Relaxed structures: PbZr3O7

In PbZr3O7, one O atom in 28 (site 6 of 7) was replaced by N, F or P. All runs used one cell of 44 atoms, in which the atoms and the lattice relaxed.

N substituting for O (site 6 of 7) in PbZr3O7 (P21/m), 1 in 28, spin-polarized, relaxed in r2SCAN:
44
Lattice="0 -8.0087 0 7.013 -4.0044 0.0305 -1.4998 4.0044 11.537" pbc="T T T"
O 4.442 -9.01 0.14
N 4.466 -5.005 0.181
Zr 4.709 -6.974 0.793
Zr 4.709 -3.037 0.793
O 1.476 -1.001 1.25
O 1.502 -5.005 1.263
O 6.4 -10.976 1.761
Zr 1.386 -7.009 1.806
O 6.4 -7.043 1.761
Zr 1.386 -3.002 1.806
O 3.493 -7.038 2.482
O 3.493 -2.973 2.482
O 1.219 -6.988 3.839
O 1.219 -3.023 3.839
Pb -0.398 -5.005 4.271
Pb -0.404 -1.001 4.301
Zr 3.247 -7.01 4.526
Zr 3.247 -3.001 4.526
O 3.072 -5.005 4.972
O 3.036 -1.001 4.964
O 5.263 -7.024 5.1
O 5.263 -2.987 5.1
O 0.247 -5.005 6.476
O 0.247 -1.001 6.481
O 2.467 -7.006 6.586
O 2.467 -3.005 6.586
Zr 2.278 -5.005 7.027
Zr 2.272 -1.001 7.024
Pb 5.887 -7.04 7.298
Pb 5.887 -2.971 7.298
O 4.299 -5.005 7.729
O 4.3 -1.001 7.719
O 2.002 -5.005 9.071
O 2.006 -1.001 9.065
Zr 4.151 -5.005 9.77
O -0.861 -1.001 9.839
Zr 4.089 -1.001 9.82
O -0.888 3.003 9.829
O 4.056 -6.988 10.306
O 4.056 -3.022 10.306
Zr 0.811 -5.005 10.754
Zr 0.867 -1.001 10.794
O 1.012 -3.018 11.376
O 1.012 1.015 11.376

N substituting for O (site 6 of 7) in PbZr3O7 (P21/m), 1 in 28, spin-polarized, relaxed in PBEsol:
44
Lattice="0 -7.9719 0 6.9821 -3.9859 0.0343 -1.4866 3.9859 11.4832" pbc="T T T"
O 4.42 -8.968 0.141
N 4.437 -4.982 0.179
Zr 4.686 -6.943 0.79
Zr 4.686 -3.022 0.79
O 1.457 -0.996 1.237
O 1.473 -4.982 1.252
O 6.362 -10.94 1.78
Zr 1.378 -6.978 1.799
O 6.362 -6.997 1.78
Zr 1.378 -2.987 1.799
O 3.468 -7.005 2.467
O 3.468 -2.959 2.467
O 1.211 -6.962 3.829
O 1.211 -3.003 3.829
Pb -0.386 -4.982 4.25
Pb -0.387 -0.996 4.278
Zr 3.239 -6.977 4.506
Zr 3.239 -2.988 4.506
O 3.054 -4.982 4.946
O 3.032 -0.996 4.941
O 5.247 -6.984 5.058
O 5.247 -2.981 5.058
O 0.253 -4.982 6.463
O 0.253 -0.996 6.467
O 2.465 -6.974 6.555
O 2.465 -2.991 6.555
Zr 2.27 -4.982 6.995
Zr 2.271 -0.996 6.993
Pb 5.864 -7 7.277
Pb 5.864 -2.965 7.277
O 4.287 -4.982 7.69
O 4.286 -0.996 7.685
O 2.007 -4.982 9.035
O 2.006 -0.996 9.028
Zr 4.137 -4.982 9.725
O -0.845 -0.996 9.77
Zr 4.074 -0.996 9.775
O -0.874 2.989 9.764
O 4.061 -6.957 10.272
O 4.061 -3.008 10.272
Zr 0.813 -4.982 10.705
Zr 0.87 -0.996 10.747
O 1.014 -3.004 11.327
O 1.014 1.011 11.327

F substituting for O (site 6 of 7) in PbZr3O7 (P21/m), 1 in 28, spin-polarized, relaxed in r2SCAN:
44
Lattice="0 -7.9952 0 7.1454 -3.9976 -0.0131 -1.5995 3.9976 11.5359" pbc="T T T"
O 4.524 -8.995 0.163
F 4.56 -4.997 0.331
Zr 4.839 -7.128 0.898
Zr 4.839 -2.866 0.898
O 1.524 -4.997 1.205
O 1.688 -0.999 1.228
O 6.612 -11.091 1.601
O 6.612 -6.898 1.601
Zr 1.491 -7.002 1.793
Zr 1.491 -2.992 1.793
O 3.582 -6.822 2.455
O 3.582 -3.172 2.455
O 1.329 -7.221 3.752
O 1.329 -2.773 3.752
Pb 6.368 -8.995 3.964
Pb -0.359 -0.999 4.211
Zr 3.289 -7.003 4.555
Zr 3.289 -2.991 4.555
O 5.304 -7.115 5.037
O 3.062 -4.997 4.975
O 5.304 -2.879 5.037
O 3.111 -0.999 5.042
O 0.266 -0.999 6.41
O 2.439 -6.996 6.559
O 0.196 -4.997 6.582
O 2.439 -2.998 6.559
Zr 2.196 -4.997 6.978
Zr 2.224 -0.999 6.997
Pb 6.063 -7.071 7.171
Pb 6.063 -2.923 7.171
O 4.204 -4.997 7.758
O 4.277 -0.999 7.761
O 1.946 -4.997 9.088
O 1.975 -0.999 9.126
Zr 4.065 -4.997 9.691
Zr 4.125 -0.999 9.695
O -1.047 -0.999 9.895
O -1.008 2.998 9.925
O 3.929 -7.025 10.361
O 3.929 -2.969 10.361
Zr 0.746 -4.997 10.72
Zr 0.666 -0.999 10.71
O 1.047 -2.977 11.335
O 1.047 0.978 11.335

F substituting for O (site 6 of 7) in PbZr3O7 (P21/m), 1 in 28, spin-polarized, relaxed in PBEsol:
44
Lattice="0 -7.9549 0 7.1052 -3.9775 -0.0084 -1.583 3.9775 11.4768" pbc="T T T"
O 4.487 -8.949 0.132
F 4.538 -4.972 0.337
Zr 4.808 -7.1 0.894
Zr 4.808 -2.844 0.894
O 1.5 -4.972 1.189
O 1.679 -0.994 1.227
O 6.571 -11.041 1.611
O 6.571 -6.858 1.611
Zr 1.478 -6.964 1.787
Zr 1.478 -2.979 1.787
O 3.555 -6.786 2.446
O 3.555 -3.158 2.446
O 1.309 -7.143 3.75
O 1.309 -2.801 3.75
Pb 6.46 -8.949 4.078
Pb -0.378 -0.994 4.191
Zr 3.282 -6.968 4.527
Zr 3.282 -2.975 4.527
O 3.044 -4.972 4.946
O 5.289 -7.038 5.02
O 5.289 -2.905 5.02
O 3.096 -0.994 5.008
O 0.19 -4.972 6.448
O 0.249 -0.994 6.417
O 2.434 -6.962 6.527
O 2.434 -2.981 6.527
Zr 2.185 -4.972 6.929
Zr 2.222 -0.994 6.967
Pb 6.018 -6.996 7.168
Pb 6.018 -2.948 7.168
O 4.198 -4.972 7.695
O 4.257 -0.994 7.718
O 1.935 -4.972 9.02
O 1.974 -0.994 9.083
Zr 4.039 -4.972 9.638
Zr 4.105 -0.994 9.651
O -1.036 -0.994 9.815
O -0.993 2.983 9.857
O 3.92 -6.984 10.306
O 3.92 -2.96 10.306
Zr 0.751 -4.972 10.669
Zr 0.664 -0.994 10.657
O 1.049 -2.962 11.277
O 1.049 0.973 11.277

P substituting for O (site 6 of 7) in PbZr3O7 (P21/m), 1 in 28, spin-polarized, relaxed in r2SCAN:
44
Lattice="0.0025 -8.212 0.0074 7.1144 -4.1083 0.1014 -1.4131 4.096 11.4503" pbc="T T T"
O 4.351 -9.236 0.094
Zr 5.005 -7.489 0.933
P 4.472 -5.124 0.869
Zr 5.004 -2.759 0.946
O 1.48 -1.02 1.268
O 1.923 -5.131 1.368
O 6.735 -7.595 1.734
O 6.736 -10.895 1.752
Zr 1.601 -7.204 1.809
Zr 1.599 -3.04 1.798
O 3.675 -7.487 2.497
O 3.659 -2.75 2.499
O 1.385 -7.301 3.81
O 1.397 -3.227 3.796
Pb -0.324 -4.865 4.186
Pb -0.364 -0.741 4.239
Zr 3.382 -7.25 4.592
Zr 3.375 -3.1 4.588
O 3.179 -5.19 4.93
O 3.185 -1.08 5.021
O 5.373 -7.227 5.127
O 5.361 -3.151 5.143
O 0.335 -5.178 6.39
O 0.351 -1.088 6.386
O 2.53 -7.243 6.568
O 2.532 -3.13 6.56
Zr 2.314 -5.175 6.91
Zr 2.325 -1.066 6.969
Pb 6.091 -6.945 7.271
Pb 6.071 -2.784 7.304
O 4.342 -5.267 7.681
O 4.324 -1.162 7.768
O 2.019 -5.135 8.985
O 2.043 -1.019 9.073
Zr 4.139 -5.145 9.634
Zr 4.152 -1.033 9.752
O -0.952 3.053 9.762
O -0.983 -1.049 9.87
O 4.091 -7.175 10.307
O 4.088 -3.108 10.295
Zr 0.776 -5.135 10.638
Zr 0.78 -1.031 10.671
O 0.944 -3.108 11.194
O 0.934 1.041 11.193

P substituting for O (site 6 of 7) in PbZr3O7 (P21/m), 1 in 28, spin-polarized, relaxed in PBEsol:
44
Lattice="0.0033 -8.1569 0.0092 7.0838 -4.0814 0.1185 -1.3807 4.0661 11.4081" pbc="T T T"
O 4.323 -9.174 0.111
Zr 5.004 -7.435 0.943
P 4.381 -5.091 0.875
Zr 5.001 -2.747 0.951
O 1.48 -1.013 1.272
O 1.988 -5.096 1.38
O 6.73 -10.808 1.766
O 6.73 -7.557 1.753
Zr 1.616 -7.163 1.813
Zr 1.616 -3.013 1.801
O 3.671 -7.445 2.496
O 3.657 -2.719 2.498
O 1.39 -7.238 3.808
O 1.404 -3.2 3.794
Pb -0.298 -4.866 4.169
Pb -0.344 -0.775 4.236
Zr 3.381 -7.197 4.581
Zr 3.377 -3.075 4.577
O 3.178 -5.149 4.92
O 3.188 -1.067 5.01
O 5.37 -7.169 5.099
O 5.358 -3.128 5.119
O 0.342 -5.133 6.392
O 0.363 -1.083 6.392
O 2.545 -3.103 6.545
O 2.539 -7.189 6.552
Zr 2.322 -5.135 6.893
Zr 2.336 -1.055 6.953
Pb 6.066 -6.935 7.265
Pb 6.045 -2.788 7.3
O 4.335 -5.223 7.66
O 4.322 -1.145 7.758
O 2.027 -5.098 8.963
O 2.053 -1.014 9.049
Zr 4.126 -5.113 9.611
Zr 4.138 -1.029 9.747
O -0.936 3.026 9.721
O -0.968 -1.046 9.81
O 4.095 -7.129 10.287
O 4.093 -3.091 10.276
Zr 0.787 -5.103 10.604
Zr 0.787 -1.028 10.622
O 0.941 -3.086 11.147
O 0.934 1.028 11.147
